Relaxed structures: P21/c MoO2(010) on P63/mmc Ti2AlN(0001)

4 cells of MoO2(010) on 13 of Ti2AlN(0001), with [101] along [7-5-20]; the film is strained by −2.8% and −4.9% in the plane and +4.5% along its normal. The learned potential PET-MAD placed the film on the substrate, for up to three pairs of terminations. DFT then relaxed up to 6 Å on each side of the interface, with the rest of the substrate held and the rest of the film rigid, and the same atoms of each slab alone.

The strained slab of P21/c MoO2(010) alone (40 Mo and 80 O atoms), relaxed in r2SCAN+rVV10:
120
Lattice="-2.9751 10.3062 0 -7.4378 -7.7296 0 0 0 25.92" pbc="T T F"
O -4.26 -3.236 6.717
O -4.98 -0.694 6.713
O -0.539 0.629 6.716
O -5.747 1.917 6.717
O -1.263 3.171 6.714
O -6.467 4.459 6.713
O -2.026 5.782 6.716
O -2.749 8.324 6.713
Mo -8.652 -3.127 7.994
Mo -4.933 0.738 7.994
Mo -10.139 2.026 7.994
Mo -6.42 5.891 7.994
Mo -7.987 -5.732 8.058
Mo -4.269 -1.867 8.058
Mo -9.475 -0.579 8.058
Mo -5.756 3.286 8.058
O -7.04 -4.102 8.613
O -3.32 -0.237 8.612
O -8.527 1.051 8.613
O -4.808 4.916 8.612
O -7.82 -1.455 8.672
O -4.101 2.41 8.672
O -9.307 3.698 8.671
O -5.588 7.563 8.671
O -6.006 0.429 9.45
O -2.288 4.294 9.45
O -7.494 5.582 9.45
O -3.775 9.447 9.45
O -5.417 -2.197 9.503
O -1.698 1.667 9.502
O -6.904 2.956 9.503
O -3.186 6.82 9.502
Mo -6.104 -3.946 10.435
Mo -2.385 -0.081 10.435
Mo -7.591 1.207 10.435
Mo -3.873 5.072 10.435
Mo -6.862 -1.076 10.481
Mo -3.143 2.789 10.481
Mo -8.35 4.077 10.481
Mo -4.631 7.942 10.481
O -7.53 -2.779 11.328
O -3.812 1.086 11.328
O -9.018 2.374 11.328
O -5.299 6.239 11.328
O -6.914 -5.45 11.424
O -3.195 -1.586 11.424
O -8.401 -0.297 11.424
O -4.683 3.567 11.424
O -5.038 -3.512 11.948
O -1.319 0.353 11.948
O -6.526 1.641 11.948
O -2.807 5.506 11.948
O -5.678 -0.834 12.017
O -1.958 3.031 12.017
O -7.165 4.32 12.017
O -3.446 8.184 12.017
Mo -8.713 -3.005 12.936
Mo -4.995 0.86 12.936
Mo -10.201 2.149 12.936
Mo -6.482 6.013 12.936
Mo -4.3 -2.001 12.997
Mo -0.581 1.864 12.997
Mo -5.787 3.152 12.997
Mo -2.068 7.017 12.997
O -7.363 -4.177 13.947
O -3.644 -0.312 13.947
O -8.851 0.976 13.947
O -5.132 4.841 13.947
O -6.526 -6.67 14.031
O -2.807 -2.805 14.031
O -8.013 -1.516 14.031
O -4.294 2.348 14.031
O -4.651 -4.722 14.482
O -0.932 -0.857 14.482
O -6.138 0.432 14.482
O -2.419 4.296 14.482
O -5.493 -2.24 14.591
O -1.774 1.625 14.591
O -6.98 2.913 14.591
O -3.261 6.778 14.591
Mo -6.162 -3.93 15.45
Mo -6.888 -1.076 15.507
Mo -2.443 -0.065 15.45
Mo -7.649 1.223 15.45
Mo -3.17 2.789 15.507
Mo -8.376 4.077 15.507
Mo -3.93 5.088 15.45
Mo -4.657 7.942 15.507
O -7.551 -2.768 16.509
O -3.832 1.097 16.509
O -9.038 2.385 16.509
O -5.319 6.25 16.509
O -6.907 -5.435 16.563
O -3.188 -1.571 16.563
O -8.395 -0.282 16.563
O -4.676 3.583 16.563
O -5.12 -3.531 17.158
O -5.783 -0.872 17.21
O -1.401 0.334 17.158
O -6.608 1.622 17.158
O -2.064 2.993 17.21
O -7.271 4.281 17.21
O -2.889 5.487 17.158
O -3.552 8.146 17.21
Mo -8.713 -3.074 17.938
Mo -4.994 0.791 17.938
Mo -10.2 2.079 17.938
Mo -6.482 5.944 17.938
Mo -4.279 -1.953 18.009
Mo -0.56 1.912 18.009
Mo -5.766 3.2 18.009
Mo -2.047 7.065 18.009
O -7.86 -4.287 19.146
O -4.141 -0.422 19.146
O -9.348 0.867 19.146
O -5.629 4.731 19.146
O -7.401 -6.984 19.377
O -3.682 -3.12 19.377
O -8.888 -1.831 19.377
O -5.169 2.034 19.377
